Relaxed structures: P-4m2 AlGaAs2(001) [zincblende (100)] on I41/a BaWO4(001)

2 cells of AlGaAs2(001) on 1 of BaWO4(001), with [110] along [100]; the film is strained by −0.7% and −0.7% in the plane and +0.7% along its normal. The learned potential PET-MAD placed the film on the substrate, for up to three pairs of terminations. DFT then relaxed up to 6 Å on each side of the interface, with the rest of the substrate held and the rest of the film rigid, and the same atoms of each slab alone.

The interface (8 Al, 16 As, 6 Ba, 8 Ga, 24 O and 6 W atoms), relaxed in r2SCAN+rVV10:
68
Lattice="5.609 0 0 0 5.609 0 0 0 53.76" pbc="T T F"
O 4.385 2.014 7.012
O 1.208 3.602 7.012
Ba 2.805 5.607 7.932
W 5.605 2.802 8.017
O 0.81 1.493 8.951
O 4.795 4.106 8.962
O 3.533 1.507 10.088
O 2.076 4.098 10.086
Ba 0.001 0 11.074
W 2.805 2.803 11.076
O 1.509 2.088 12.073
O 4.1 3.521 12.073
O 4.1 0.717 13.213
O 1.509 4.892 13.213
W 2.804 0 14.213
Ba 0 2.804 14.213
O 2.088 1.295 15.213
O 3.521 4.314 15.213
O 4.892 1.295 16.353
O 0.717 4.314 16.353
W 0 0 17.353
Ba 2.804 2.804 17.353
O 1.295 0.717 18.353
O 4.314 4.892 18.353
O 4.314 2.088 19.494
O 1.295 3.521 19.494
Ba 2.805 0 20.515
W 0 2.804 20.487
O 0.69 1.499 21.482
O 4.922 4.11 21.483
O 3.452 1.517 22.716
O 2.165 4.095 22.721
Ba 0.003 0 23.68
W 2.809 2.804 23.749
O 1.347 2.092 24.553
O 4.274 3.511 24.553
Ga 0.007 2.802 25.993
As 4.048 1.151 26.585
As 1.577 4.453 26.584
Al 2.813 2.802 28.009
Al 0.009 5.607 28.097
As 1.409 1.431 29.481
As 4.218 4.173 29.481
Ga 0.009 2.802 30.921
Ga 2.814 5.607 30.891
As 4.216 1.4 32.331
As 1.411 4.204 32.331
Al 2.814 2.8 33.758
Al 0.009 5.605 33.758
As 1.413 1.397 35.183
As 4.218 4.202 35.183
Ga 0.011 2.799 36.614
Ga 2.816 5.603 36.614
As 4.216 1.4 38.043
As 1.411 4.204 38.043
Al 2.814 2.8 39.47
Al 0.009 5.605 39.47
As 1.413 1.397 40.895
As 4.218 4.202 40.895
Ga 0.011 2.799 42.326
Ga 2.816 5.603 42.326
As 4.212 1.393 43.746
As 1.417 4.207 43.747
Al 2.814 2.798 45.193
Al 0.009 5.604 45.196
As 1.2 1.608 46.696
As 4.423 3.989 46.695
Ga 2.808 5.6 46.75

The strained slab of P-4m2 AlGaAs2(001) [zincblende (100)] alone (8 Al, 16 As and 8 Ga atoms), relaxed in r2SCAN+rVV10:
32
Lattice="5.609 0 0 0 5.609 0 0 0 33.6" pbc="T T F"
Ga 0.011 2.8 6.605
As 4.011 1.191 6.71
As 1.62 4.41 6.709
Al 2.816 2.8 8.227
Al 0.011 5.605 8.227
As 1.411 1.401 9.668
As 4.222 4.199 9.668
Ga 0.012 2.8 11.096
Ga 2.817 5.604 11.09
As 4.219 1.397 12.519
As 1.415 4.202 12.519
Al 2.817 2.798 13.946
Al 0.013 5.602 13.946
As 1.416 1.395 15.371
As 4.221 4.199 15.371
Ga 0.015 2.796 16.802
Ga 2.819 5.6 16.802
As 4.219 1.397 18.231
As 1.415 4.202 18.231
Al 2.817 2.798 19.659
Al 0.013 5.602 19.659
As 1.416 1.395 21.083
As 4.221 4.199 21.083
Ga 0.015 2.796 22.515
Ga 2.819 5.6 22.515
As 4.216 1.39 23.934
As 1.42 4.205 23.935
Al 2.817 2.795 25.382
Al 0.012 5.601 25.384
As 1.204 1.605 26.884
As 4.426 3.986 26.884
Ga 2.811 5.597 26.938
